Relaxed surfaces of RbLa3Hf4Sb2Te2O24 (P1)

Miller indices refer to the conventional cell with roughly a = 11.2 Å, b = 7.7 Å, c = 5.7 Å, alpha = 90.0°, beta = 90.0°, gamma = 90.0°. A slab's termination, or an adsorbate's site, needn't be the most stable one. Unless it was free, the lattice is the bulk crystal's, which may come from another functional.

A (201) slab (12 Hf, 9 La, 72 O, 3 Rb, 6 Sb and 6 Te atoms), relaxed in r2SCAN with the first 38 atoms held:
108
Lattice="7.7144 0 0 0.0236 15.9487 0 0 0 27.5669" pbc="T T F"
O 7.385 6.865 11.673
O 3.484 13.217 11.922
O 1.991 15.49 12.048
O 5.908 11.585 12.127
O 0.471 13.047 12.064
La 1.912 2.151 12.203
Hf 7.694 15.027 12.443
Te 3.814 15.053 12.455
Te 0.021 11.284 12.655
Hf 3.938 11.348 12.72
O 5.681 14.717 12.663
O 0.504 4.265 12.848
O 4.154 9.26 12.781
O 3.455 4.125 12.937
O 7.463 9.349 12.872
O 3.968 0.959 12.999
O 1.887 10.919 12.998
O 7.597 1.11 13.054
La 5.791 7.448 13.502
La 1.973 8.505 13.876
O 3.464 14.817 14.332
O 5.752 5.074 14.377
O 7.406 11.656 14.446
O 0.41 14.963 14.455
O 3.604 6.697 14.572
O 4.19 11.543 14.632
O 1.908 1.481 14.72
Hf 0.04 4.585 14.724
O 0.279 6.749 14.716
Sb 3.842 4.679 14.77
Sb 0.04 0.937 15.025
Hf 3.903 0.965 15.09
O 5.862 0.623 15.271
Rb 5.793 13.816 15.327
O 1.988 4.445 15.371
O 4.312 2.909 15.481
O 7.37 2.821 15.645
O 3.469 9.172 15.894
O 1.986 3.501 7.848
O 0.297 1.025 8.116
O 5.927 15.306 8.07
O 3.579 1.224 8.158
O 5.723 2.903 8.353
Te 3.793 3.075 8.532
La 1.973 6.481 8.482
Hf 0.064 3.08 8.558
O 1.871 14.809 8.686
Te 7.692 15.246 8.748
Hf 3.996 15.229 8.756
O 3.984 4.968 8.929
O 0.48 8.088 8.907
O 4.049 13.209 8.935
O 7.662 5.071 9.033
O 3.457 8.093 9.026
O 7.517 13.343 8.956
La 5.73 11.644 9.726
La 1.995 12.588 10.043
O 5.747 9.236 10.331
O 3.47 2.913 10.373
O 0.419 2.977 10.449
O 7.431 15.7 10.498
O 3.61 10.801 10.569
O 4.182 15.577 10.618
O 1.935 5.475 10.724
Hf 0.049 8.636 10.677
O 0.27 10.84 10.686
Sb 3.858 8.724 10.773
Sb 0.046 5.022 11.064
Hf 3.952 5.016 11.141
O 5.895 4.581 11.209
Rb 5.781 1.885 11.35
O 1.991 8.528 11.371
O 4.348 6.93 11.484
O 5.882 7.524 16.016
O 0.49 9.001 15.99
O 2.001 11.479 16.121
La 1.909 14.046 16.151
Hf 7.706 10.898 16.532
Te 3.827 10.961 16.477
O 5.704 10.734 16.574
O 4.134 5.168 16.742
Te 7.694 7.231 16.665
O 3.404 0.055 16.813
O 0.477 0.226 16.817
O 7.433 5.249 16.791
Hf 3.925 7.269 16.862
O 1.85 6.81 17.003
O 3.948 12.934 17.013
O 7.688 13.055 17.038
La 5.79 3.409 17.506
La 1.879 4.236 17.737
O 3.586 2.621 18.317
O 3.675 10.815 18.345
O 7.349 7.591 18.402
O 0.172 2.763 18.485
O 0.112 10.967 18.525
Sb 3.769 0.674 18.622
O 5.699 1.13 18.626
Hf 0.104 0.694 18.686
O 4.263 7.359 18.671
Hf 3.907 12.856 19.027
Sb 7.666 12.873 18.989
O 4.119 14.818 19.2
O 7.495 14.757 19.315
O 1.996 0.663 19.364
O 1.891 12.946 19.352
O 5.84 12.503 19.631
Rb 5.783 9.334 19.735

A (010) slab (8 Hf, 6 La, 48 O, 2 Rb, 4 Sb and 4 Te atoms), relaxed in r2SCAN with the first 30 atoms held:
72
Lattice="5.6686 0 0 0.0411 11.1757 0 0 0 31.2398" pbc="T T F"
O 1.219 0.366 13.362
O 0.672 3.207 13.38
O 2.201 8.854 13.366
O 1.511 5.885 13.514
Te 5.404 1.54 13.708
Hf 2.563 3.948 13.838
Sb 3.089 7.158 13.756
Hf 0.294 9.533 13.823
O 4.502 11.029 13.883
O 3.763 2.447 14.094
O 4.095 5.368 14.058
O 4.849 7.891 14.231
O 0.115 1.629 15.575
Rb 2.624 0.36 15.695
La 0.22 6.123 15.699
O 2.527 7.162 15.664
O 1.974 4.206 15.806
O 0.66 9.644 15.783
O 3.544 2.502 17.309
O 5.018 7.838 17.289
O 4.087 5.241 17.366
O 4.423 10.885 17.513
Hf 5.403 1.569 17.588
Te 2.554 4.041 17.636
Hf 3.114 7.259 17.669
Sb 0.259 9.601 17.675
O 1.563 5.749 17.905
O 1.189 0.179 18.023
O 0.88 3.228 18.081
O 2.026 8.822 18.129
Rb 3.058 10.062 7.472
O 0.464 9.264 7.988
O 1.891 4.37 8.117
La 0.633 6.5 8.079
O 2.666 7.268 8.069
O 3.67 2.55 9.408
O 4.141 5.257 9.669
O 4.438 10.933 9.676
Te 2.59 4.064 9.821
O 5.163 7.726 9.802
Sb 0.312 9.597 9.865
Hf 5.363 1.583 10.046
Hf 3.218 7.236 9.987
O 1.233 0.208 10.054
O 0.941 3.151 10.323
O 1.614 5.801 10.269
O 2.133 8.885 10.392
O 3.076 3.991 11.734
La 5.416 5.163 11.831
O 5.397 9.578 11.772
La 3.063 10.7 11.755
O 4.768 1.498 11.882
O 3.718 6.905 11.96
O 3.093 4.013 19.521
O 4.79 1.366 19.637
O 3.646 6.946 19.616
O 5.261 9.429 19.565
La 3.072 10.877 19.6
La 5.39 5.137 19.696
O 0.7 3.222 20.525
O 1.252 0.231 20.98
O 1.477 5.753 21.313
Te 5.604 1.65 21.41
Sb 3.014 7.015 21.422
O 1.914 8.616 21.398
Hf 0.118 9.521 21.435
Hf 2.445 3.759 21.522
O 4.021 2.604 21.87
O 3.883 5.337 21.89
O 4.669 0.015 21.971
O 4.497 8.14 22.039
O 1.169 2.342 22.692

A (20-1) slab (12 Hf, 9 La, 72 O, 3 Rb, 6 Sb and 6 Te atoms), relaxed in r2SCAN with the first 36 atoms held:
108
Lattice="7.7144 0 0 -0.035 15.8902 0 0 0 27.4386" pbc="T T F"
O 7.382 0.776 11.937
O 4.166 0.963 12.047
O 5.849 14.348 12.041
O 1.953 2.353 12.125
La 5.747 11.753 12.171
Hf 3.88 14.945 12.27
Te 7.677 14.88 12.335
Te 3.776 2.766 12.556
Hf 7.656 2.754 12.582
O 0.372 4.767 12.617
O 4.283 9.767 12.694
O 1.828 15.229 12.695
O 3.426 4.646 12.764
O 7.341 9.932 12.78
O 5.642 2.979 12.889
O 3.56 12.834 12.907
O 0.235 12.976 12.853
La 1.882 6.5 13.5
Rb 5.755 5.655 13.752
O 1.879 9.026 14.133
O 7.405 15.125 14.266
O 3.446 2.26 14.4
O 4.096 15.035 14.357
O 7.568 7.366 14.528
O 5.708 12.662 14.532
O 0.433 2.403 14.567
Hf 3.873 9.404 14.644
O 3.938 7.313 14.68
Sb 0.011 9.339 14.673
Sb 3.798 13.061 14.922
O 5.833 9.589 14.983
Hf -0.004 13.015 15.016
La 1.949 0.251 15.096
O 1.944 13.665 15.147
O 0.46 11.144 15.363
O 3.411 11.236 15.502
O 5.861 10.517 7.84
O 7.37 12.722 7.935
O 4.106 12.915 7.951
O 1.94 14.342 8.076
O 1.82 11.196 8.442
Hf 3.914 10.955 8.463
Te 7.611 10.984 8.503
La 5.82 7.26 8.561
Te 3.73 14.632 8.646
O 5.62 14.97 8.6
O 0.362 0.74 8.664
Rb 5.734 2.204 8.727
O 4.212 5.799 8.708
Hf 0.017 14.753 8.683
O 3.463 0.569 8.766
O 7.45 5.811 8.8
O 0.132 9.136 8.857
O 3.74 8.979 8.993
La 1.834 2.272 9.705
O 1.894 4.782 10.165
O 4.135 11.234 10.366
O 7.427 11.253 10.361
O 3.44 14.075 10.428
O 7.519 3.242 10.529
Sb 0.042 5.254 10.63
Hf 3.854 5.314 10.556
O 0.414 14.245 10.569
O 3.995 3.2 10.652
O 5.768 8.711 10.651
O 5.848 5.627 10.911
Sb 3.83 8.974 10.965
Hf 0.054 8.971 11.053
O 2.001 9.714 11.107
O 0.507 7.115 11.316
La 1.946 12.097 11.294
O 3.413 7.173 11.459
O 7.371 4.811 15.865
O 5.889 2.423 16.036
O 4.172 4.994 16.066
O 1.957 6.383 16.088
La 5.714 15.788 16.111
Hf 3.935 3.115 16.266
Te 7.696 3.056 16.305
O 1.869 3.301 16.594
Te 3.776 6.852 16.588
O 0.332 8.839 16.64
Hf 7.638 6.819 16.673
O 3.454 8.758 16.726
O 4.299 13.795 16.665
O 7.208 13.955 16.708
O 3.568 0.886 16.821
O 0.273 0.994 16.83
O 5.634 7.082 16.864
La 1.915 10.625 17.537
O 1.821 13.26 18.027
O 7.533 3.172 18.196
O 3.975 3.04 18.34
O 3.441 6.373 18.358
Rb 5.712 9.639 18.357
O 0.4 6.232 18.474
Sb 7.649 13.372 18.55
Hf 3.848 13.378 18.579
O 5.709 0.925 18.719
La 1.902 4.707 18.718
O 0.025 11.482 18.72
Hf 0.045 1.112 18.834
Sb 3.714 1.143 18.779
O 3.644 11.458 18.777
O 5.801 13.484 19.063
O 0.271 15.133 19.281
O 1.921 1.731 19.421
O 3.465 15.273 19.414

A (12-1) slab (16 Hf, 12 La, 96 O, 4 Rb, 8 Sb and 8 Te atoms), relaxed in r2SCAN with the first 59 atoms held:
144
Lattice="12.5126 0 0 -5.0863 12.7169 0 0 0 28.7301" pbc="T T F"
O -0.387 7.839 12.036
O 2.939 11.101 12.037
O 2.255 1.719 12.14
Te 10.077 1.395 12.233
O 9.495 7.279 12.198
Hf 7.615 7.75 12.161
O 5.412 8.001 12.377
Sb 4.079 1.013 12.476
Hf 1.607 7.373 12.467
La 5.303 10.527 12.505
O 11.897 1.44 12.61
Rb 0.884 3.838 12.81
La -0.777 10.18 12.84
O 0.484 12.478 12.86
Hf 1.053 0.284 13.141
La 7.168 3.482 13.077
Te -1.47 6.673 13.147
O 7.036 6.022 13.203
O -2.137 12.201 13.204
O 9.669 2.858 13.418
Sb 4.985 6.278 13.387
Hf 2.368 12.543 13.388
O 9.694 0.04 13.605
O 3.071 6.539 13.678
O 1.415 9.061 13.69
O 7.514 11.295 13.821
O 0.246 6.249 13.905
O 7.752 8.598 14.093
O 4.221 1.86 14.209
O 5.121 4.479 14.163
O -1.722 8.206 14.271
O 9.976 5.611 14.37
O 7.277 1.493 14.638
O 2.708 11.214 14.88
O 1.172 1.214 14.963
O 5.57 10.016 15.02
O 2.163 3.814 15.107
O 5.489 7.076 15.108
Hf 10.165 3.725 15.232
O -0.282 10.411 15.211
O -0.468 3.254 15.269
Te 7.54 10.087 15.305
O 7.961 3.976 15.448
Hf 4.156 3.348 15.538
Sb 1.542 9.705 15.547
La 7.852 6.502 15.576
O -3.152 10.132 15.681
La 1.772 6.155 15.911
O 3.033 8.453 15.931
Rb -1.653 12.53 15.881
La 4.631 12.174 16.148
Te 1.08 2.648 16.218
Hf -1.483 8.976 16.212
O 9.585 1.997 16.275
O 0.413 8.176 16.275
Sb 7.534 2.253 16.458
Hf 4.918 8.518 16.46
O 7.132 11.55 16.49
O 7.157 8.732 16.677
O -0.419 10.563 7.997
O 8.042 4.029 8.076
Rb -1.603 8.011 8.108
O 9.671 0.753 8.257
O 2.841 6.2 8.754
O 8.544 9.201 8.871
O -2.99 11.901 8.925
O 5.679 2.318 8.999
O 5.73 5.27 8.959
O -0.195 5.648 9.05
O 6.865 11.374 9.094
La 7.83 1.76 9.204
Hf 4.971 11.874 9.194
O 2.745 11.836 9.275
Te 7.61 5.237 9.391
Sb 1.591 5.022 9.547
Hf -1.03 11.313 9.533
O 2.973 3.56 9.63
O 9.464 5.558 9.633
La 1.74 1.329 9.857
O 0.394 3.419 9.966
La 4.551 7.263 9.953
O 4.341 9.914 9.954
Te -4.089 10.628 9.971
Hf 4.937 3.638 10.143
Hf -1.46 4.442 10.181
O 7.208 6.874 10.274
Sb 2.398 10.32 10.404
O 3.947 0.47 10.564
O 10.175 2.632 10.736
O 7.251 3.966 10.718
O 0.514 10.497 10.734
O -2.306 10.226 10.792
O 2.427 8.436 10.927
O 5.209 12.578 11.055
O -4.26 12.187 11.209
O 1.706 5.777 11.276
O 7.341 9.65 11.346
O 4.729 5.516 11.552
O 5.201 2.536 11.842
O 8.146 1.299 11.917
O -1.321 5.176 11.958
O 5.615 2.561 16.738
O 3.884 5.082 16.683
O -2.388 7.263 16.87
O 2.786 2.278 17.017
O 7.72 0.445 17.194
O 10.348 4.642 17.182
O 0.856 4.24 17.287
O 1.706 10.544 17.315
O 0.056 1.619 17.479
O 4.777 10.229 17.618
O 7.982 6.061 17.937
O -0.301 12.599 17.98
O 5.053 7.224 18.119
O -1.404 9.885 18.12
O 7.989 3.072 18.19
Hf -4.869 12.371 18.178
O -2.996 11.93 18.26
Te -2.413 6.149 18.435
O 2.243 6.449 18.381
Sb 3.982 5.604 18.51
O 10.642 0.031 18.604
La 10.388 2.59 18.676
Hf 1.719 12.147 18.731
O -0.573 6.168 18.913
O 5.456 4.431 18.965
La 4.479 2.062 19.109
Te -1.304 11.5 19.104
Hf 0.88 4.728 19.175
Hf 7.442 4.769 19.326
Rb 1.002 8.562 19.379
Sb 5.073 10.889 19.422
O 7.081 10.898 19.431
O -2.949 7.545 19.514
La 7.176 8.147 19.494
O 6.364 1.163 19.628
O 2.895 4.302 19.587
O 9.541 4.744 19.667
O -0.231 3.332 19.795
O 3.342 11.561 19.81
O 0.302 11.009 19.941
O 3.33 0.078 20.342
O 5.213 9.288 20.379
O 6.968 6.216 20.51

A (201) slab (12 Hf, 9 La, 72 O, 3 Rb, 6 Sb and 6 Te atoms), relaxed in r2SCAN with the first 41 atoms held:
108
Lattice="7.7144 0 0 0.0236 15.9487 0 0 0 27.6908" pbc="T T F"
O 3.469 9.172 11.797
O 0.457 9.003 11.938
O 1.976 11.446 11.922
O 5.893 7.541 12.001
La 1.921 14.055 12.078
Te 3.799 11.009 12.33
Hf 7.679 10.983 12.317
Te 7.721 7.24 12.529
O 5.666 10.673 12.537
Hf 3.924 7.304 12.594
O 0.489 0.221 12.722
O 4.14 5.216 12.655
O 7.449 5.305 12.746
O 3.44 0.081 12.812
O 1.872 6.875 12.872
O 3.976 12.864 12.873
O 7.606 13.015 12.928
La 5.777 3.404 13.376
La 1.958 4.461 13.75
O 3.449 10.773 14.206
O 5.737 1.03 14.252
O 7.391 7.612 14.321
O 0.395 10.919 14.329
O 3.589 2.653 14.447
O 4.175 7.499 14.506
Hf 0.025 0.541 14.598
Sb 3.827 0.635 14.645
O 0.265 2.705 14.59
O 1.917 13.386 14.594
Sb 0.049 12.841 14.899
Hf 3.912 12.87 14.964
O 5.871 12.528 15.145
O 1.973 0.401 15.246
Rb 5.778 9.772 15.201
O 4.321 14.814 15.356
O 7.379 14.726 15.519
O 3.455 5.128 15.769
O 0.442 4.959 15.91
O 1.962 7.402 15.894
O 5.878 3.497 15.974
La 1.906 10.011 16.05
O 1.772 15.805 7.6
O 5.79 11.385 7.956
O 0.417 13.051 8.155
O 5.793 14.939 8.188
La 1.865 2.371 8.324
Te 3.851 15.173 8.262
Hf 0.104 15.079 8.415
Te 7.707 11.182 8.466
O 2.027 10.741 8.58
Hf 4.031 10.874 8.697
O 3.988 1.037 8.775
O 0.463 4.114 8.774
O 7.527 9.148 8.816
O 3.415 4.007 8.931
O 4.14 8.984 8.86
O 7.547 1.148 8.999
La 5.799 7.444 9.565
La 1.908 8.506 9.926
O 3.496 14.837 10.121
O 5.735 5.127 10.248
O 7.467 11.455 10.294
O 0.464 14.959 10.356
O 3.594 6.716 10.476
O 4.18 11.497 10.497
O 1.92 1.442 10.616
Hf 0.042 4.55 10.559
O 0.271 6.761 10.589
Sb 3.821 4.646 10.655
Sb 0.011 0.961 10.947
Hf 3.93 0.967 10.988
Rb 5.816 13.715 11.053
O 5.853 0.511 11.158
O 1.968 4.452 11.315
O 4.326 2.873 11.435
O 7.344 2.803 11.546
Te 3.794 6.937 16.324
Hf 7.673 6.872 16.364
Hf 3.89 3.202 16.528
O 5.668 6.682 16.461
O 4.156 1.16 16.576
Te 7.71 3.18 16.556
O 7.459 1.218 16.689
O 3.428 11.936 16.693
O 0.489 12.129 16.703
O 1.896 2.839 16.817
O 3.912 8.872 16.897
O 7.679 9.01 16.921
La 5.836 15.274 17.376
La 1.931 0.212 17.671
O 3.631 6.725 18.19
O 3.624 14.497 18.172
O 7.347 3.504 18.295
O 0.104 6.914 18.378
O 0.192 14.645 18.38
Sb 3.798 12.555 18.495
O 5.726 13.003 18.518
O 4.035 2.904 18.639
Hf 0.135 12.587 18.573
Hf 3.888 8.789 18.914
Sb 7.655 8.81 18.867
O 3.4 1.846 19.146
O 4.113 10.738 19.068
O 7.493 10.688 19.21
O 2.032 12.543 19.249
O 1.882 8.862 19.254
Rb 5.845 5.336 19.536
O 5.822 8.413 19.509

A (30-1) slab (16 Hf, 12 La, 96 O, 4 Rb, 8 Sb and 8 Te atoms), relaxed in r2SCAN with the first 60 atoms held:
144
Lattice="7.7144 0 0 -0.0497 20.3149 0 0 0 28.3986" pbc="T T F"
O 0.372 5.648 11.947
O 7.382 1.601 12.063
O 4.166 1.807 12.135
O 3.426 5.558 12.115
La 1.914 17.287 12.145
Te 3.776 3.674 12.28
Hf 7.656 3.667 12.307
O 5.708 13.765 12.276
La 1.882 7.521 12.473
O 5.642 3.948 12.564
O 1.879 10.122 12.598
Sb 3.798 14.233 12.579
O 5.834 19.664 12.621
Hf -0.004 14.207 12.681
O 1.944 14.869 12.682
Hf 3.865 20.293 12.728
Te 7.662 20.243 12.804
Rb 5.755 6.742 12.885
Hf 3.873 10.593 13.025
O 1.863 0.34 13.089
Sb 0.011 10.535 13.066
O 7.568 8.571 13.311
O 5.833 10.841 13.321
La 5.733 17.144 13.257
O 0.46 12.44 13.388
O 3.938 8.549 13.47
O 3.411 12.557 13.506
O 0.221 18.478 13.685
O 3.545 18.348 13.766
O 3.446 3.539 14.187
O 4.268 15.3 14.16
O 7.326 15.478 14.212
O 0.433 3.713 14.323
O 7.44 0.547 14.649
O 4.131 0.477 14.756
O 1.938 7.918 15.057
O 0.357 10.382 15.066
O 7.367 6.335 15.181
O 3.411 10.292 15.234
La 1.949 1.706 15.264
O 4.152 6.54 15.253
Te 3.761 8.408 15.398
Hf 7.641 8.401 15.426
O 5.693 18.499 15.394
La 1.868 12.255 15.591
O 5.869 4.083 15.739
O 5.628 8.681 15.683
O 1.864 14.856 15.716
Sb 3.783 18.966 15.697
Hf 3.9 4.712 15.846
Hf -0.018 18.94 15.799
O 1.929 19.603 15.8
Te 7.698 4.662 15.922
Rb 5.74 11.475 16.004
Hf 3.859 15.326 16.143
O 1.849 5.074 16.207
Sb -0.004 15.268 16.185
La 5.768 1.563 16.376
O 7.554 13.305 16.43
O 5.818 15.575 16.439
O 3.424 14.308 8.191
O 0.456 14.629 8.165
O 4.002 11.375 8.6
O 7.461 11.438 8.608
O 4.144 17.485 8.746
O 0.329 0.888 8.817
Rb 5.729 2.262 8.782
La 1.905 12.782 8.842
O 1.923 18.906 8.761
O 3.465 0.748 8.913
O 5.642 9.079 9.02
O 7.309 17.308 9.014
O 5.599 19.667 9.145
O 1.944 9.721 9.154
Te 3.735 19.229 9.192
Hf -0.045 19.268 9.235
O 1.93 5.519 9.285
Sb 3.856 9.663 9.478
Hf 7.59 9.694 9.457
O 5.847 15.057 9.536
Hf 3.836 15.581 9.541
O 5.829 5.847 9.598
La 1.805 2.186 9.724
Te -0.013 15.581 9.666
La 5.736 12.616 9.869
Sb 0.067 5.788 9.996
Hf 3.822 5.873 10.022
O 1.84 16.128 10.034
O 7.647 3.828 10.129
O 0.302 7.662 10.15
O 3.909 3.795 10.349
O 3.531 7.799 10.406
O 0.243 13.817 10.624
O 3.536 13.686 10.695
O 4.272 10.566 11.095
O 7.332 10.624 11.137
O 3.458 19.127 11.057
O 0.408 19.35 11.172
O 7.415 16.19 11.563
O 4.092 16.121 11.684
O 1.938 3.197 11.98
O 0.437 17.158 16.51
O 3.395 17.243 16.57
O 3.899 13.212 16.679
O 3.611 2.711 16.823
O 0.26 2.84 16.76
O 3.421 8.443 17.275
O 4.289 19.964 17.28
O 7.225 20.161 17.315
O 0.337 8.6 17.39
O 7.415 5.22 17.73
O 4.095 5.13 17.832
O 0.264 15.107 18.24
O 5.773 2.799 18.449
Hf 7.588 13.167 18.443
Te 3.801 13.164 18.549
O 3.502 15.028 18.504
O 7.403 11.127 18.626
O 1.904 12.83 18.586
O 1.813 19.69 18.667
Sb 3.881 3.252 18.85
La 1.893 17.185 18.779
O 1.983 3.738 18.877
La 1.884 6.028 18.91
O 4.083 11.361 18.861
Hf 0.017 3.218 18.981
Hf 3.724 9.212 19.036
O 5.634 13.492 19.039
Te -0.005 9.289 19.057
O 5.808 9.085 19.194
Hf 3.848 19.966 19.233
Sb 7.664 19.968 19.247
O 1.778 9.756 19.495
La 5.711 6.036 19.568
O 3.553 1.562 19.661
Rb 5.721 16.536 19.691
O 5.796 19.964 19.677
O 0.297 1.435 19.83
O 3.594 7.49 19.858
O 0.136 7.653 19.939
O 3.567 18.092 19.864
O 0.112 18.157 19.865
O 7.518 4.731 20.185
O 4.261 4.457 20.297

A (20-1) slab (12 Hf, 9 La, 72 O, 3 Rb, 6 Sb and 6 Te atoms), relaxed in r2SCAN with the first 38 atoms held:
108
Lattice="7.7144 0 0 -0.035 15.8902 0 0 0 27.6087" pbc="T T F"
La 1.897 2.471 11.685
Rb 5.77 1.625 11.937
O 1.893 4.997 12.319
O 4.11 11.005 12.542
O 7.419 11.096 12.451
O 3.426 14.12 12.585
O 7.583 3.336 12.714
O 5.722 8.632 12.717
Hf 3.888 5.374 12.829
O 0.413 14.264 12.752
O 3.953 3.283 12.865
Sb 0.025 5.309 12.859
Sb 3.813 9.031 13.107
O 5.847 5.559 13.169
Hf 0.011 8.986 13.202
O 1.959 9.635 13.332
La 1.929 12.111 13.281
O 0.474 7.115 13.548
O 3.425 7.206 13.687
O 7.382 0.776 14.109
O 4.166 0.963 14.219
O 5.849 14.348 14.213
O 1.953 2.353 14.297
La 5.747 11.753 14.343
Hf 3.88 14.945 14.442
Te 7.677 14.88 14.507
Te 3.776 2.766 14.728
Hf 7.656 2.754 14.754
O 0.372 4.767 14.789
O 3.426 4.646 14.936
O 4.283 9.767 14.866
O 1.828 15.229 14.867
O 7.341 9.932 14.952
O 0.235 12.976 15.025
O 5.642 2.979 15.06
O 3.56 12.834 15.078
La 1.882 6.5 15.672
Rb 5.755 5.655 15.924
Rb 5.808 13.131 7.77
O 1.886 1.285 8.221
O 5.846 1.544 8.559
O 5.692 4.739 8.617
O 4.041 6.965 8.648
O 7.504 7.053 8.685
O 3.337 9.933 8.749
O 7.477 15.231 8.74
O 0.473 10.211 8.81
Hf 3.816 1.267 8.906
O 1.961 5.37 8.881
O 4.033 15.145 8.854
Sb 0.051 1.249 8.96
Sb 3.873 5.09 9.18
Hf 7.624 5.118 9.181
La 1.925 8.151 9.163
O 0.302 3.098 9.536
O 3.552 3.199 9.703
O 7.309 12.622 10.122
O 4.189 12.787 10.129
La 5.775 7.822 10.155
O 5.863 10.321 10.194
Hf 3.822 10.841 10.396
O 1.956 14.262 10.438
Te 0.007 10.829 10.502
Hf -0.026 14.529 10.685
Te 3.795 14.544 10.667
O 3.469 0.673 10.829
O 0.377 0.762 10.835
O 4.281 5.728 10.94
O 7.347 5.794 10.999
O 1.832 11.284 10.968
O 0.266 8.94 11.108
O 5.623 14.866 11.095
O 3.537 8.782 11.155
O 7.389 15.11 16.431
O 1.873 8.956 16.45
O 4.09 15.029 16.539
O 3.416 2.373 16.583
O 0.379 2.517 16.742
O 5.71 12.501 16.674
O 7.609 7.288 16.85
Sb -0.01 9.361 16.826
Hf 3.949 9.352 16.782
O 3.86 7.22 17.078
Sb 3.848 13.061 17.093
O 5.852 9.392 17.227
Hf 7.639 13.071 17.189
La 1.948 0.047 17.446
O 1.947 13.513 17.419
O 0.448 11.111 17.57
O 3.416 11.143 17.574
Hf 3.761 2.911 18.435
Te 0.018 2.92 18.504
O 7.4 4.787 18.488
La 5.66 15.601 18.479
O 5.835 2.621 18.603
O 4.088 4.968 18.575
Hf 7.624 6.851 18.772
O 4.294 13.711 18.832
O 7.289 14.039 18.813
O 3.605 1.019 18.922
Te 3.809 6.824 18.94
O 0.376 8.861 18.874
O 0.181 1.128 19.041
O 1.807 3.274 19.01
O 1.876 6.504 19
O 3.475 8.82 19.045
La 1.955 10.509 19.234
O 5.706 7.052 19.353

A (20-1) slab (12 Hf, 9 La, 72 O, 3 Rb, 6 Sb and 6 Te atoms), relaxed in r2SCAN with the first 38 atoms held:
108
Lattice="7.7144 0 0 -0.035 15.8902 0 0 0 27.6087" pbc="T T F"
La 1.897 2.471 11.685
Rb 5.77 1.625 11.937
O 1.893 4.997 12.319
O 4.11 11.005 12.542
O 7.419 11.096 12.451
O 3.426 14.12 12.585
O 7.583 3.336 12.714
O 5.722 8.632 12.717
Hf 3.888 5.374 12.829
O 0.413 14.264 12.752
O 3.953 3.283 12.865
Sb 0.025 5.309 12.859
Sb 3.813 9.031 13.107
O 5.847 5.559 13.169
Hf 0.011 8.986 13.202
O 1.959 9.635 13.332
La 1.929 12.111 13.281
O 0.474 7.115 13.548
O 3.425 7.206 13.687
O 7.382 0.776 14.109
O 4.166 0.963 14.219
O 5.849 14.348 14.213
O 1.953 2.353 14.297
La 5.747 11.753 14.343
Hf 3.88 14.945 14.442
Te 7.677 14.88 14.507
Te 3.776 2.766 14.728
Hf 7.656 2.754 14.754
O 0.372 4.767 14.789
O 3.426 4.646 14.936
O 4.283 9.767 14.866
O 1.828 15.229 14.867
O 7.341 9.932 14.952
O 0.235 12.976 15.025
O 5.642 2.979 15.06
O 3.56 12.834 15.078
La 1.882 6.5 15.672
Rb 5.755 5.655 15.924
Rb 5.814 13.119 7.774
O 1.887 1.28 8.219
O 5.847 1.541 8.556
O 5.692 4.746 8.611
O 4.037 6.966 8.647
O 7.506 7.056 8.683
O 7.476 15.229 8.738
O 3.342 9.929 8.752
O 0.467 10.217 8.809
Hf 3.816 1.265 8.904
O 1.96 5.371 8.88
O 4.035 15.143 8.854
Sb 0.051 1.247 8.958
Sb 3.872 5.092 9.179
Hf 7.625 5.119 9.181
La 1.922 8.161 9.161
O 0.302 3.098 9.526
O 3.555 3.199 9.693
O 7.307 12.624 10.126
O 4.189 12.788 10.129
La 5.772 7.825 10.163
O 5.862 10.322 10.196
Hf 3.822 10.843 10.401
O 1.956 14.264 10.435
Te 0.004 10.83 10.503
Hf -0.027 14.529 10.691
Te 3.794 14.544 10.669
O 3.469 0.673 10.826
O 0.377 0.762 10.832
O 4.283 5.727 10.938
O 7.346 5.793 10.996
O 1.832 11.285 10.964
O 0.265 8.939 11.104
O 5.623 14.868 11.093
O 3.537 8.782 11.154
O 1.874 8.956 16.44
O 7.387 15.11 16.429
O 4.09 15.029 16.535
O 3.415 2.369 16.58
O 0.379 2.506 16.738
O 5.711 12.506 16.671
O 7.595 7.299 16.823
Hf 3.951 9.35 16.79
Sb -0.007 9.365 16.824
O 3.874 7.222 17.074
Sb 3.847 13.061 17.094
O 5.855 9.411 17.226
Hf 7.639 13.072 17.191
O 1.947 13.516 17.415
La 1.946 0.046 17.454
O 0.452 11.114 17.569
O 3.414 11.147 17.573
Hf 3.76 2.911 18.432
Te 0.015 2.916 18.5
O 7.386 4.778 18.472
La 5.659 15.606 18.478
O 5.833 2.604 18.597
O 4.099 4.956 18.562
Hf 7.617 6.849 18.742
O 4.293 13.715 18.831
O 7.291 14.042 18.813
O 3.602 1.016 18.921
O 1.868 6.482 18.906
Te 3.807 6.814 18.937
O 0.379 8.855 18.867
O 0.182 1.126 19.041
O 1.804 3.273 19.004
O 3.465 8.828 19.031
La 1.957 10.506 19.238
O 5.71 7.053 19.342
